Relaxed point defects in Pb5Zr2Ti3O15 (Pmm2)

Each is one defect in a periodic cell, named by the atoms that it adds and removes. Nearby atoms may have rearranged, and its site needn't be the most stable one. Unless it was free, the lattice is the bulk crystal's, which may come from another functional.

O in place of one Ti atom (O76Pb25Ti14Zr10, charge -3, atomic moments summing to 0.9 μB), loosely relaxed in r2SCAN:
125
Lattice="7.9721 0 -4.3555 3.986 0 8.711 3.986 -19.749 0" pbc="T T T"
O 11.955 -17.686 -2.93
O 9.95 -15.611 -2.913
O 7.937 -9.875 -2.851
O 7.971 -5.987 -2.85
O 7.974 -2.044 -2.925
O 9.98 -19.747 -2.792
O 9.878 -11.837 -2.821
O 9.883 -7.923 -2.81
Zr 9.963 -17.677 -2.485
Ti 5.998 -6.025 -2.487
Zr 5.976 -2.067 -2.49
Ti 9.949 -13.706 -2.427
Ti 9.915 -9.874 -2.435
Ti 9.97 -6.044 -2.418
O 5.99 -13.797 -0.717
O 9.957 -13.777 -0.66
O 6.016 -9.876 -0.74
O 10.076 -9.912 -0.657
O 9.995 -5.989 -0.651
O 6.004 -5.901 -0.731
O 6.048 -17.775 -0.535
O 9.996 -17.63 -0.523
O 6.012 -2.163 -0.532
O 2.03 -1.998 -0.529
O 9.991 -2.035 -0.529
Pb 7.79 -19.699 -0.103
Pb 11.968 -19.725 -0.064
Pb 11.905 -15.597 -0.052
Pb 3.965 -15.525 -0.053
Pb 7.974 -15.541 -0.052
Pb 11.858 -11.703 -0.122
Pb 4.004 -4.171 -0.058
Pb 7.897 -4.159 -0.065
Pb 4.129 -11.69 0.054
Pb 7.804 -11.642 0.125
Pb 4.145 -8.078 0.058
Pb 7.832 -8.093 0.104
O 11.962 -17.652 1.437
O 3.696 -9.885 1.354
O 5.995 -7.751 1.415
O 3.987 -2.066 1.442
O 7.977 -2.113 1.438
O 10.048 -19.747 1.475
O 7.971 -17.723 1.452
O 5.991 -15.622 1.459
O 9.969 -15.61 1.502
O 5.958 -11.977 1.465
O 8.228 -9.868 1.54
O 12.025 -9.882 1.453
O 10.069 -7.935 1.542
O 1.966 -4.141 1.468
O 5.983 -4.13 1.482
O 10.064 -4.131 1.52
O 2.025 -0.003 1.519
O 9.882 -0.002 1.462
O 3.959 -13.784 1.584
O 7.997 -13.754 1.602
O 11.974 -13.8 1.576
O 10.076 -11.819 1.563
O 3.967 -5.978 1.599
O 8.015 -5.971 1.608
Zr 5.973 -2.041 1.848
Zr 5.965 -17.675 1.859
Zr 9.956 -17.692 1.854
Zr 13.955 -17.684 1.862
Ti 9.971 -13.703 1.942
Ti 9.95 -6.036 1.931
Zr 1.991 -2.077 1.861
Zr 9.962 -2.068 1.856
Ti 5.98 -13.732 1.986
Ti 10.025 -9.874 1.965
Ti 5.967 -6.013 1.985
O 5.354 -9.834 3.177
O 13.946 -13.759 3.675
O 9.965 -13.738 3.708
O 10.021 -9.866 3.75
O 9.995 -6.02 3.697
O 9.998 -17.791 3.822
O 13.962 -17.78 3.825
O 5.97 -17.714 3.825
O 6.018 -13.758 3.768
O 5.994 -6.029 3.765
O 5.992 -1.978 3.819
O 10.002 -1.945 3.82
O 6.359 -9.873 4.053
Pb 11.884 -19.724 4.265
Pb 7.93 -15.56 4.298
Pb 11.974 -15.593 4.287
Pb 7.997 -11.822 4.314
Pb 12.001 -11.767 4.298
Pb 3.902 -7.954 4.292
Pb 7.992 -7.953 4.276
Pb 12.017 -7.968 4.295
Pb 3.964 -4.189 4.306
Pb 7.955 -4.15 4.304
Pb 11.982 -4.173 4.278
Pb 3.95 -0.025 4.27
Pb 11.833 -0.024 4.265
O 7.976 -17.821 5.804
O 11.965 -17.666 5.785
O 9.93 -15.633 5.812
O 9.977 -11.812 5.835
O 5.969 -4.128 5.835
O 9.981 -4.128 5.761
O 7.98 -2.104 5.784
O 3.993 -1.935 5.806
O 6.062 -15.628 5.866
O 11.945 -13.786 5.866
O 7.991 -13.725 5.851
O 5.998 -11.818 5.898
O 6.008 -7.954 5.869
O 9.967 -7.934 5.851
O 4.011 -6.02 5.871
O 7.982 -5.988 5.863
O 6.098 -0.004 5.884
O 8.002 -9.883 5.953
Zr 9.964 -17.686 6.208
Ti 9.972 -13.722 6.238
Ti 9.963 -9.869 6.201
Zr 5.984 -2.063 6.216
Ti 5.946 -13.699 6.262
Ti 5.994 -9.887 6.278
Ti 5.983 -6.059 6.251
O 5.822 -9.878 8.039
O 5.96 -6.007 8.016

O in place of one Pb atom (O76Pb24Ti15Zr10, charge +2), loosely relaxed in r2SCAN:
125
Lattice="7.9721 0 -4.3555 3.986 0 8.711 3.986 -19.749 0" pbc="T T T"
O 11.967 -17.852 -2.911
O 9.965 -7.98 -2.867
O 7.969 -1.947 -2.909
O 9.845 -19.727 -2.824
O 7.899 -9.826 -2.793
O 7.964 -6.079 -2.815
O 10.325 -15.533 -2.739
O 7.908 -13.866 -2.727
O 9.712 -11.801 -2.699
Zr 9.955 -17.656 -2.495
Ti 9.775 -13.715 -2.478
Ti 10.044 -9.951 -2.479
Zr 5.983 -2.078 -2.475
Ti 5.96 -6.073 -2.416
Ti 9.981 -6.087 -2.429
O 10.053 -13.715 -0.708
O 10.001 -9.875 -0.693
O 9.999 -6.07 -0.663
O 5.996 -6.048 -0.652
O 6.057 -9.825 -0.576
O 9.974 -17.618 -0.509
O 5.902 -17.468 -0.529
O 6.078 -13.854 -0.539
O 2.088 -2.073 -0.499
O 5.896 -2.033 -0.505
O 10.018 -1.878 -0.522
Pb 8.07 -15.75 -0.191
Pb 12.006 -19.688 -0.052
Pb 4.049 -15.787 -0.082
Pb 11.942 -15.565 -0.105
Pb 8.042 -11.712 -0.109
Pb 4.018 -0.184 -0.094
Pb 12.023 -11.772 -0.021
Pb 3.997 -8.047 -0.007
Pb 7.986 -8.006 -0.045
Pb 3.977 -4.159 -0.024
Pb 7.944 -4.226 -0.021
O 3.885 -12.36 0.22
O 3.947 -13.251 1.121
O 11.968 -17.735 1.442
O 7.977 -2.045 1.408
O 6.099 -19.73 1.465
O 7.975 -17.46 1.483
O 10.113 -15.59 1.483
O 8.05 -13.849 1.53
O 11.991 -13.647 1.502
O 6.199 -11.801 1.536
O 9.949 -11.796 1.464
O 8.032 -9.829 1.49
O 5.983 -7.977 1.487
O 10.019 -7.974 1.511
O 7.992 -6.059 1.53
O 3.987 -6.05 1.543
O 1.953 -4.16 1.536
O 6.011 -4.174 1.503
O 9.985 -4.161 1.476
O 3.995 -2.123 1.479
O 9.889 -19.74 1.556
O 13.957 -19.736 1.566
O 5.671 -15.555 1.618
O 3.995 -9.911 1.607
O 11.978 -9.91 1.563
Ti 6.206 -13.693 1.802
Ti 5.946 -9.967 1.845
Zr 5.995 -17.666 1.866
Zr 9.971 -17.688 1.879
Zr 13.944 -17.643 1.901
Ti 10.011 -13.71 1.884
Ti 9.944 -9.893 1.926
Ti 5.97 -6.093 1.921
Ti 9.969 -6.079 1.923
Zr 1.988 -2.066 1.858
Zr 5.995 -2.074 1.875
Zr 9.964 -2.088 1.871
O 5.995 -13.633 3.582
O 6.031 -9.933 3.634
O 10.003 -13.71 3.657
O 9.928 -9.919 3.694
O 5.978 -6.074 3.69
O 9.987 -6.041 3.687
O 5.99 -17.828 3.838
O 13.73 -13.788 3.799
O 9.888 -2.009 3.842
O 10.061 -17.58 3.868
O 14.007 -17.569 3.878
O 6.093 -2.01 3.853
Pb 11.738 -15.608 4.261
Pb 7.937 -15.54 4.343
Pb 3.995 -4.23 4.322
Pb 7.954 -4.191 4.331
Pb 11.958 -4.248 4.334
Pb 7.944 -0.234 4.252
Pb 3.779 -0.033 4.261
Pb 11.906 -0.004 4.327
Pb 7.896 -11.781 4.42
Pb 11.891 -11.74 4.366
Pb 4.006 -8.038 4.352
Pb 7.937 -8.044 4.356
Pb 11.931 -8.02 4.384
O 7.965 -17.692 5.795
O 9.821 -15.539 5.821
O 5.96 -4.165 5.846
O 7.976 -2.14 5.8
O 3.993 -2.013 5.819
O 5.982 -15.565 5.862
O 5.97 -11.787 5.912
O 5.991 -7.996 5.899
O 9.903 -7.976 5.887
O 4 -6.051 5.871
O 7.963 -6.029 5.91
O 10.004 -4.161 5.87
O 10.158 -19.732 5.989
O 11.97 -17.288 5.953
O 7.923 -13.664 6.005
O 10 -11.816 5.962
O 7.957 -9.896 5.971
Zr 9.969 -17.701 6.177
Zr 5.966 -2.072 6.242
Ti 5.979 -6.067 6.294
Ti 5.941 -13.697 6.408
Ti 9.875 -13.706 6.431
Ti 5.981 -9.905 6.411
Ti 9.949 -9.899 6.383
O 5.956 -6.023 8.057
O 5.886 -9.867 8.161

O in place of one Pb atom (O76Pb24Ti15Zr10, charge +4), loosely relaxed in r2SCAN:
125
Lattice="7.9721 0 -4.3555 3.986 0 8.711 3.986 -19.749 0" pbc="T T T"
O 9.785 -11.85 -2.971
O 11.97 -17.811 -2.854
O 9.823 -19.7 -2.828
O 7.9 -9.906 -2.757
O 9.988 -8.028 -2.77
O 7.974 -6.1 -2.769
O 6.022 -4.152 -2.77
O 7.973 -1.882 -2.815
O 10.383 -15.541 -2.566
O 7.933 -13.902 -2.601
Ti 10.176 -10.022 -2.649
Ti 9.813 -13.692 -2.538
Zr 9.96 -17.683 -2.44
Ti 5.994 -6.061 -2.388
Ti 9.996 -6.116 -2.367
Zr 5.986 -2.076 -2.417
O 10.332 -13.407 -0.814
O 10.42 -10.275 -0.822
O 6.069 -9.746 -0.592
O 6.028 -6.078 -0.619
O 9.986 -6.055 -0.609
O 9.856 -17.731 -0.466
O 5.927 -17.428 -0.489
O 10.025 -1.855 -0.471
Pb 12.022 -15.336 -0.387
O 6.091 -13.86 -0.413
O 2.003 -2.039 -0.448
O 5.937 -1.911 -0.445
Pb 8.005 -15.73 -0.151
Pb 8.158 -11.641 -0.193
Pb 4.039 -7.938 -0.068
Pb 8.114 -0.043 -0.064
Pb 3.969 -15.926 0.036
Pb 12.023 -11.745 0.03
Pb 7.953 -7.959 -0.002
Pb 7.988 -4.264 0.015
Pb 3.988 -4.168 0.033
Pb 4.084 -0.165 -0.035
O 3.652 -13.49 0.515
O 10.114 -15.502 1.262
O 6.149 -11.774 1.252
O 11.998 -13.526 1.438
O 4.023 -9.902 1.37
O 12.004 -17.864 1.498
O 9.955 -11.816 1.483
O 11.986 -10.042 1.533
O 8.048 -9.879 1.506
O 10.067 -8.03 1.525
O 9.955 -4.155 1.546
O 4.006 -2.166 1.508
O 8.002 -1.865 1.524
O 6.152 -19.716 1.567
O 14.125 -19.703 1.639
O 7.985 -17.306 1.616
Ti 6.132 -13.604 1.615
O 5.998 -7.988 1.552
O 8.009 -6.098 1.561
O 4.004 -6.032 1.592
O 1.942 -4.17 1.57
O 6.07 -4.16 1.552
O 9.746 -19.682 1.704
Zr 10.03 -17.623 1.746
O 5.646 -15.517 1.687
O 7.994 -13.793 1.685
Ti 5.889 -9.999 1.724
Zr 13.965 -17.623 1.826
Ti 10.002 -13.737 1.842
Zr 6.028 -17.683 1.949
Zr 2.007 -2.069 1.892
Zr 6.008 -2.058 1.919
Zr 9.996 -2.083 1.918
Ti 9.918 -9.908 1.993
Ti 5.99 -6.086 1.982
Ti 10.003 -6.096 1.957
O 5.323 -13.285 3.294
O 5.69 -10.252 3.535
O 10.201 -13.934 3.619
O 9.979 -6.077 3.719
O 6.003 -6.05 3.746
O 14.109 -17.392 3.844
O 10.247 -17.074 3.77
O 13.287 -14.271 3.841
O 9.918 -9.948 3.754
O 6.021 -17.749 3.904
O 6.076 -2.012 3.895
O 9.952 -1.952 3.893
Pb 8.007 -0.305 4.222
Pb 8.007 -15.609 4.302
Pb 11.813 -11.706 4.329
Pb 4.015 -8.095 4.322
Pb 3.855 -0.146 4.274
Pb 11.924 -0.091 4.326
Pb 7.851 -11.76 4.428
Pb 7.988 -7.978 4.39
Pb 11.976 -8.007 4.409
Pb 12.008 -4.266 4.361
Pb 4.023 -4.229 4.355
Pb 7.947 -4.208 4.368
Pb 11.591 -15.482 4.474
O 8.039 -17.513 5.743
O 5.906 -15.477 5.764
O 4.02 -2.053 5.838
O 7.987 -2.088 5.84
O 11.984 -17.15 5.886
O 9.848 -15.462 5.91
O 5.971 -11.851 5.902
O 7.927 -9.935 5.935
O 5.95 -8.046 5.905
O 9.9 -7.985 5.893
O 7.972 -6.074 5.936
O 4.005 -6.039 5.927
O 5.995 -4.166 5.915
O 10.099 -19.678 5.965
O 9.961 -11.866 5.976
O 7.871 -13.752 6.074
Zr 9.971 -17.684 6.256
Ti 5.963 -6.084 6.32
Zr 5.995 -2.065 6.29
Ti 6.02 -9.93 6.437
Ti 9.984 -9.88 6.376
Ti 5.885 -13.768 6.507
Ti 9.761 -13.648 6.573
O 5.952 -6.058 8.085
O 7.526 -12.765 8.159
O 5.901 -9.856 8.18

O in place of one Pb atom (O76Pb24Ti15Zr10, charge -2), loosely relaxed in r2SCAN:
125
Lattice="7.9721 0 -4.3555 3.986 0 8.711 3.986 -19.749 0" pbc="T T T"
O 9.949 -15.529 -2.88
O 9.98 -11.788 -2.896
O 9.981 -7.98 -2.91
O 7.957 -13.682 -2.82
O 7.984 -9.882 -2.845
O 8.004 -6.057 -2.822
O 11.971 -17.233 -2.682
O 7.985 -2.515 -2.697
O 6.75 -0.004 -2.642
Zr 9.984 -17.685 -2.536
Ti 9.976 -9.877 -2.473
Zr 6 -2.072 -2.537
O 5.24 -0.002 -2.52
Ti 9.977 -13.698 -2.432
Ti 5.986 -6.062 -2.427
Ti 10.01 -6.047 -2.441
O 5.965 -13.702 -0.697
O 10.007 -13.713 -0.668
O 5.99 -9.889 -0.704
O 9.986 -9.878 -0.715
O 10.012 -6.064 -0.675
O 6.021 -6.045 -0.665
O 6.026 -17.573 -0.46
O 10 -17.595 -0.523
O 2.069 -2.175 -0.462
O 6.005 -2.133 -0.522
O 10.004 -1.886 -0.538
Pb 7.966 -15.713 -0.09
Pb 11.905 -15.704 -0.094
Pb 4.006 -11.799 -0.063
Pb 7.983 -11.799 -0.069
Pb 11.969 -11.796 -0.068
Pb 3.985 -7.964 -0.068
Pb 7.987 -7.961 -0.071
Pb 7.931 -4.08 -0.077
Pb 3.966 -4.038 -0.093
Pb 3.996 -15.574 -0.016
Pb 3.946 -0.036 -0.037
Pb 8.006 -0.025 -0.049
O 5.997 -11.783 1.443
O 10.012 -11.774 1.442
O 6.027 -7.986 1.435
O 11.999 -17.665 1.46
O 7.995 -17.644 1.49
O 6.114 -15.558 1.528
O 10.004 -15.596 1.532
O 4.02 -13.7 1.535
O 11.985 -13.69 1.511
O 8.02 -13.635 1.527
O 4.006 -9.877 1.499
O 7.997 -9.895 1.5
O 11.974 -9.874 1.513
O 9.971 -7.976 1.455
O 4.03 -6.127 1.529
O 7.998 -6.068 1.505
O 2.128 -4.2 1.528
O 6.021 -4.163 1.538
O 10.002 -4.136 1.489
O 4.01 -2.109 1.497
O 8.011 -2.087 1.461
O 6.021 -0.006 1.52
O 2.089 -0.008 1.584
O 9.955 -0.003 1.589
Zr 5.931 -17.723 1.797
Zr 1.944 -2.042 1.812
Zr 9.98 -17.676 1.865
Ti 6.031 -13.712 1.918
Ti 9.967 -13.694 1.897
Ti 5.995 -9.882 1.88
Ti 9.979 -9.875 1.892
Ti 5.973 -6.068 1.899
Ti 9.948 -6.054 1.886
Zr 5.995 -2.089 1.877
Zr 13.984 -17.693 1.986
Zr 10.002 -2.059 1.982
O 13.959 -13.687 3.647
O 6 -9.871 3.64
O 9.976 -6.071 3.649
O 6.036 -13.688 3.685
O 9.963 -13.658 3.66
O 9.984 -9.874 3.653
O 5.977 -6.108 3.661
O 6.035 -17.873 3.809
O 10.101 -17.844 3.854
O 13.895 -17.611 3.938
O 9.902 -2.147 3.935
O 6.131 -1.919 3.862
Pb 11.642 -19.745 4.117
Pb 7.638 -19.727 4.18
Pb 7.934 -15.608 4.334
Pb 11.969 -15.627 4.349
Pb 7.971 -11.793 4.281
Pb 11.957 -11.804 4.293
Pb 3.999 -7.96 4.278
Pb 7.969 -7.96 4.294
Pb 11.965 -7.968 4.296
Pb 11.959 -4.181 4.339
Pb 3.951 -4.144 4.344
Pb 7.985 -4.129 4.348
O 7.984 -17.7 5.829
O 6.029 -15.623 5.849
O 9.873 -15.582 5.819
O 7.964 -13.672 5.838
O 5.985 -11.776 5.812
O 9.961 -11.779 5.814
O 5.977 -7.974 5.818
O 9.981 -7.972 5.819
O 3.977 -6.079 5.844
O 5.897 -4.18 5.819
O 9.955 -4.23 5.835
O 3.999 -2.083 5.841
O 7.98 -9.863 5.875
O 7.959 -6.075 5.895
O 11.945 -17.329 5.985
O 7.963 -2.435 5.99
O 6.302 -0.004 6.049
Ti 5.957 -13.706 6.24
Ti 9.965 -9.883 6.248
Zr 9.971 -17.704 6.288
Ti 9.953 -13.708 6.251
Ti 5.982 -9.877 6.254
Ti 5.972 -6.049 6.258
Zr 5.985 -2.052 6.282
O 5.986 -9.878 8.014
O 5.979 -6.051 8.022

O in place of one Pb atom (O76Pb24Ti15Zr10, charge -4), relaxed in r2SCAN:
125
Lattice="7.9721 0 -4.3555 3.986 0 8.711 3.986 -19.749 0" pbc="T T T"
O 9.971 -11.777 -2.935
O 7.98 -9.885 -2.866
O 9.986 -7.99 -2.922
O 9.944 -15.527 -2.85
O 7.953 -13.646 -2.812
O 7.988 -6.099 -2.825
Zr 10.054 -18.003 -2.565
O 11.963 -17.188 -2.63
O 7.983 -2.557 -2.636
Zr 6.071 -1.757 -2.565
Ti 9.972 -9.883 -2.488
Ti 9.998 -6.047 -2.462
Ti 9.96 -13.715 -2.432
Ti 5.977 -6.042 -2.426
O 7.309 0 -2.39
O 5.976 -13.655 -0.697
O 9.993 -13.661 -0.665
O 5.986 -9.885 -0.736
O 9.98 -9.893 -0.729
O 6.011 -6.096 -0.661
O 9.992 -6.068 -0.693
O 9.923 -17.933 -0.489
O 9.998 -1.872 -0.516
O 5.927 -1.83 -0.491
O 5.995 -17.645 -0.427
O 2.036 -2.123 -0.425
Pb 11.898 -19.742 -0.181
Pb 4.181 -0.013 -0.235
Pb 7.952 -15.696 -0.064
Pb 11.985 -15.685 -0.059
Pb 3.989 -11.806 -0.075
Pb 7.982 -11.803 -0.084
Pb 11.961 -11.805 -0.092
Pb 3.99 -7.955 -0.083
Pb 7.982 -7.948 -0.091
Pb 8.004 -4.073 -0.052
Pb 3.967 -4.042 -0.075
Pb 3.94 -15.611 0.046
O 10.022 -15.591 1.433
O 6.003 -11.775 1.434
O 10 -11.777 1.435
O 6.018 -7.987 1.426
O 9.981 -7.98 1.428
O 6.043 -4.168 1.439
O 11.981 -17.592 1.532
O 6.041 -15.54 1.47
O 4 -13.661 1.527
O 8.008 -13.659 1.497
O 11.985 -13.674 1.475
O 4.007 -9.884 1.491
O 7.995 -9.888 1.489
O 11.973 -9.877 1.483
O 4.023 -6.111 1.502
O 8.006 -6.089 1.474
O 2.058 -4.221 1.479
O 9.977 -4.151 1.477
O 7.998 -2.169 1.531
O 7.967 -17.417 1.615
O 3.991 -2.344 1.616
O 2.346 -0.009 1.689
O 5.821 -0.004 1.722
O 10.102 -0.003 1.689
Zr 5.923 -17.775 1.773
Zr 1.946 -1.991 1.79
Zr 9.952 -17.685 1.902
Ti 6.008 -13.714 1.889
Ti 9.976 -13.713 1.863
Ti 5.994 -9.879 1.873
Ti 9.98 -9.876 1.869
Ti 9.969 -6.05 1.875
Ti 5.989 -6.045 1.855
Zr 5.974 -2.072 1.907
Zr 13.972 -17.72 1.989
Zr 9.991 -2.034 1.985
O 9.962 -13.687 3.623
O 13.955 -13.661 3.63
O 5.998 -9.87 3.631
O 9.981 -9.871 3.628
O 5.98 -6.078 3.616
O 9.977 -6.094 3.634
O 6.004 -13.697 3.659
O 5.994 -17.901 3.83
O 10.079 -17.694 3.894
O 6.103 -2.061 3.9
O 13.917 -17.666 3.966
O 9.925 -2.091 3.966
Pb 7.608 -19.737 4.109
Pb 7.637 -0.001 4.144
Pb 7.978 -15.654 4.34
Pb 7.982 -11.808 4.259
Pb 11.965 -11.824 4.275
Pb 11.957 -7.951 4.283
Pb 4.005 -7.941 4.26
Pb 7.976 -7.927 4.273
Pb 3.995 -4.098 4.345
Pb 12.009 -15.715 4.418
Pb 11.917 -4.146 4.406
Pb 8.031 -4.042 4.418
O 5.99 -15.61 5.831
O 7.962 -13.667 5.833
O 5.989 -11.777 5.78
O 9.948 -11.777 5.773
O 7.977 -9.867 5.836
O 5.971 -7.975 5.777
O 9.972 -7.981 5.785
O 3.982 -6.089 5.837
O 7.972 -17.555 5.862
O 9.903 -15.566 5.858
O 7.958 -6.107 5.904
O 5.924 -4.194 5.858
O 9.954 -4.227 5.866
O 3.993 -2.218 5.882
O 11.961 -17.361 6.044
O 6.08 -0.005 5.954
O 8.912 -0.007 5.987
O 7.982 -2.409 6.054
Ti 5.975 -13.707 6.227
Ti 5.985 -9.879 6.216
Ti 9.963 -9.875 6.216
Zr 9.97 -17.706 6.304
Ti 9.961 -13.702 6.254
Ti 5.981 -6.054 6.263
Zr 5.99 -2.052 6.305
O 5.99 -9.88 7.975
O 5.983 -6.102 8.023

O in place of one Pb atom (O76Pb24Ti15Zr10, charge -3, atomic moments summing to 0.9 μB), relaxed in r2SCAN:
125
Lattice="7.9721 0 -4.3555 3.986 0 8.711 3.986 -19.749 0" pbc="T T T"
O 9.977 -11.783 -2.919
O 7.982 -9.884 -2.854
O 9.985 -7.987 -2.913
O 9.944 -15.548 -2.85
O 7.956 -13.663 -2.813
O 7.993 -6.079 -2.822
Zr 10.008 -17.856 -2.586
O 11.963 -17.215 -2.621
O 7.979 -2.542 -2.621
Zr 6.024 -1.902 -2.587
O 5.021 -0.005 -2.63
O 7.089 -0.004 -2.61
Ti 9.976 -9.885 -2.479
Ti 10.002 -6.057 -2.452
Ti 9.967 -13.719 -2.434
Ti 5.979 -6.039 -2.429
O 5.975 -13.684 -0.693
O 9.998 -13.672 -0.671
O 5.989 -9.881 -0.718
O 9.984 -9.89 -0.721
O 6.012 -6.084 -0.666
O 9.993 -6.063 -0.684
O 9.951 -17.942 -0.511
O 10.049 -1.939 -0.521
O 5.962 -1.817 -0.512
O 5.992 -17.592 -0.432
O 2.016 -2.169 -0.432
Pb 4.202 -0.014 -0.213
Pb 7.826 0.001 -0.173
Pb 7.94 -15.687 -0.068
Pb 11.995 -15.668 -0.066
Pb 3.99 -11.803 -0.065
Pb 7.99 -11.798 -0.077
Pb 11.963 -11.797 -0.08
Pb 3.996 -7.96 -0.076
Pb 7.983 -7.957 -0.08
Pb 3.954 -4.067 -0.071
Pb 8.014 -4.09 -0.064
Pb 3.98 -15.6 0.027
O 6.004 -11.777 1.441
O 10.004 -11.776 1.441
O 6.02 -7.985 1.432
O 9.981 -7.98 1.445
O 11.988 -17.631 1.472
O 10.025 -15.596 1.455
O 6.067 -15.539 1.486
O 4.008 -13.68 1.53
O 8.013 -13.655 1.507
O 11.988 -13.678 1.487
O 4.008 -9.881 1.498
O 7.998 -9.89 1.499
O 11.975 -9.876 1.5
O 4.027 -6.111 1.509
O 8.007 -6.081 1.485
O 2.086 -4.221 1.491
O 6.039 -4.162 1.457
O 9.981 -4.149 1.48
O 8.004 -2.129 1.471
O 7.989 -17.504 1.554
O 4.007 -2.25 1.551
O 10.057 -0.004 1.63
O 2.163 -0.007 1.709
O 5.963 -0.005 1.668
Zr 5.938 -17.746 1.794
Zr 1.954 -2.016 1.799
Zr 9.971 -17.669 1.898
Ti 6.016 -13.704 1.901
Ti 9.975 -13.707 1.874
Ti 5.996 -9.879 1.88
Ti 9.981 -9.876 1.885
Ti 5.991 -6.051 1.867
Ti 9.967 -6.056 1.887
Zr 5.989 -2.089 1.899
Zr 13.972 -17.715 1.971
Zr 9.988 -2.042 1.968
O 9.967 -13.679 3.634
O 13.959 -13.672 3.647
O 5.999 -9.87 3.639
O 9.981 -9.874 3.645
O 5.986 -6.084 3.627
O 9.978 -6.084 3.647
O 6.007 -13.697 3.669
O 6.058 -17.825 3.832
O 10.104 -17.742 3.885
O 13.879 -17.656 3.944
O 9.895 -2.104 3.943
O 6.123 -2.019 3.887
Pb 7.581 -19.746 4.114
Pb 7.641 -0.004 4.139
Pb 7.95 -15.652 4.34
Pb 7.982 -11.802 4.276
Pb 11.961 -11.816 4.287
Pb 11.957 -7.958 4.294
Pb 4.005 -7.949 4.274
Pb 7.976 -7.939 4.286
Pb 3.968 -4.104 4.341
Pb 11.975 -15.669 4.391
Pb 11.95 -4.16 4.386
Pb 7.993 -4.089 4.391
O 5.992 -15.61 5.837
O 9.897 -15.57 5.839
O 7.96 -13.673 5.843
O 5.991 -11.776 5.8
O 9.952 -11.779 5.795
O 5.972 -7.974 5.795
O 9.976 -7.975 5.8
O 3.98 -6.083 5.846
O 5.917 -4.19 5.841
O 7.978 -17.586 5.867
O 7.98 -9.865 5.856
O 7.958 -6.092 5.902
O 9.947 -4.21 5.864
O 3.996 -2.178 5.872
O 11.953 -17.334 6.037
O 7.971 -2.426 6.04
O 6.162 -0.005 5.994
Ti 5.974 -13.701 6.243
Ti 5.987 -9.878 6.236
Ti 9.966 -9.875 6.235
Zr 9.964 -17.705 6.308
Ti 9.956 -13.706 6.255
Ti 5.975 -6.051 6.263
Zr 5.981 -2.055 6.309
O 5.992 -9.88 7.995
O 5.98 -6.075 8.025

Zr in place of one O atom (O74Pb25Ti15Zr11, charge +2), loosely relaxed in r2SCAN:
125
Lattice="7.9721 0 -4.3555 3.986 0 8.711 3.986 -19.749 0" pbc="T T T"
O 11.98 -17.799 -2.884
O 10.039 -15.667 -2.92
O 9.967 -7.878 -2.9
O 7.973 -2.029 -2.877
O 7.969 -13.741 -2.834
O 7.96 -9.852 -2.825
O 7.956 -6.02 -2.796
O 5.867 -0.023 -2.742
Ti 10.04 -13.752 -2.564
O 10.077 -11.783 -2.636
Zr 9.988 -17.736 -2.483
Ti 10.014 -9.817 -2.529
Ti 5.985 -6.017 -2.43
Ti 10.003 -6.028 -2.434
Zr 5.987 -2.076 -2.427
Pb 4.379 -11.824 -0.839
O 9.978 -13.849 -0.742
O 6.067 -13.724 -0.657
O 6.065 -9.819 -0.659
O 9.952 -9.747 -0.715
O 5.971 -5.968 -0.663
O 10.006 -6.109 -0.647
O 5.962 -17.846 -0.485
O 10.009 -17.444 -0.501
O 6.02 -2.129 -0.459
O 9.939 -1.971 -0.454
O 2.016 -1.937 -0.475
Pb 8.305 -11.802 -0.273
Pb 8.266 -15.753 -0.21
Pb 8.198 -7.865 -0.169
Pb 3.988 -15.801 -0.099
Pb 3.991 -7.82 -0.096
Pb 11.881 -15.627 -0.034
Pb 4.041 -4.096 -0.023
Pb 7.904 -4.112 -0.014
Pb 3.862 -0.076 -0.043
Pb 8.023 -0.114 -0.019
Pb 0.109 -0.029 -0.048
Pb 11.856 -11.794 0.524
O 3.986 -13.691 1.327
O 7.994 -17.679 1.435
Ti 6.148 -13.818 1.443
O 3.975 -9.819 1.38
Ti 6.132 -9.748 1.444
O 11.945 -17.586 1.472
O 5.872 -15.669 1.51
O 8.027 -13.662 1.507
O 8.031 -9.884 1.492
O 9.962 -7.959 1.546
O 5.945 -7.874 1.471
O 3.985 -5.972 1.549
O 1.96 -4.128 1.506
O 6.006 -4.136 1.525
O 10.015 -4.148 1.548
O 3.99 -2.077 1.504
O 7.979 -2.073 1.483
O 13.896 -19.745 1.56
O 9.948 -15.577 1.585
O 7.996 -6.017 1.575
O 2.049 -0.022 1.569
O 6.04 -0.001 1.565
O 9.916 -11.783 1.676
O 11.925 -9.875 1.743
O 11.919 -13.685 1.753
Zr 6.012 -17.694 1.913
Zr 9.966 -17.724 1.923
Zr 13.922 -17.686 1.899
Zr 1.991 -2.088 1.938
Zr 5.98 -2.057 1.93
Zr 9.97 -2.089 1.926
Ti 5.988 -6.035 1.96
Ti 9.931 -6.028 1.97
Ti 9.926 -13.753 2.11
Zr 4.34 -11.764 2.137
Ti 9.912 -9.817 2.085
O 5.796 -13.132 3.132
O 5.814 -10.416 3.146
O 5.952 -6.05 3.736
O 9.942 -6.051 3.736
O 9.888 -9.827 3.849
O 6.042 -17.702 3.89
O 13.929 -17.68 3.877
O 9.893 -17.597 3.886
O 9.889 -13.74 3.876
O 13.909 -13.681 3.857
O 6.044 -2.061 3.896
O 9.885 -1.997 3.893
Pb 7.628 -11.801 4.099
Pb 12.022 -15.77 4.292
Pb 3.95 -7.988 4.345
Pb 11.977 -7.87 4.301
Pb 3.984 -4.2 4.347
Pb 7.949 -4.125 4.333
Pb 8.025 -0.197 4.305
Pb 3.91 -0.021 4.334
Pb 8.028 -15.774 4.362
Pb 11.952 -11.801 4.373
Pb 7.958 -7.912 4.396
Pb 11.966 -4.143 4.356
O 9.959 -4.14 5.839
O 3.978 -2.001 5.842
O 7.957 -17.687 5.868
O 11.962 -17.557 5.895
O 5.971 -15.553 5.927
O 9.874 -15.632 5.917
O 5.931 -11.779 5.94
O 5.948 -8.009 5.898
O 9.923 -7.924 5.865
O 3.977 -6.077 5.893
O 7.933 -6.043 5.903
O 5.921 -4.154 5.887
O 7.967 -2.118 5.87
O 6.022 -0.018 5.88
O 7.914 -13.644 6.05
O 9.981 -11.783 6.019
O 7.911 -9.88 6.028
Ti 10.055 -13.772 6.207
Ti 10.048 -9.823 6.212
Zr 9.979 -17.745 6.255
Ti 5.948 -6.042 6.282
Zr 5.966 -2.072 6.257
Ti 6.026 -13.738 6.464
Ti 6.015 -9.847 6.469
O 5.945 -6.029 8.05
O 5.939 -9.874 8.214
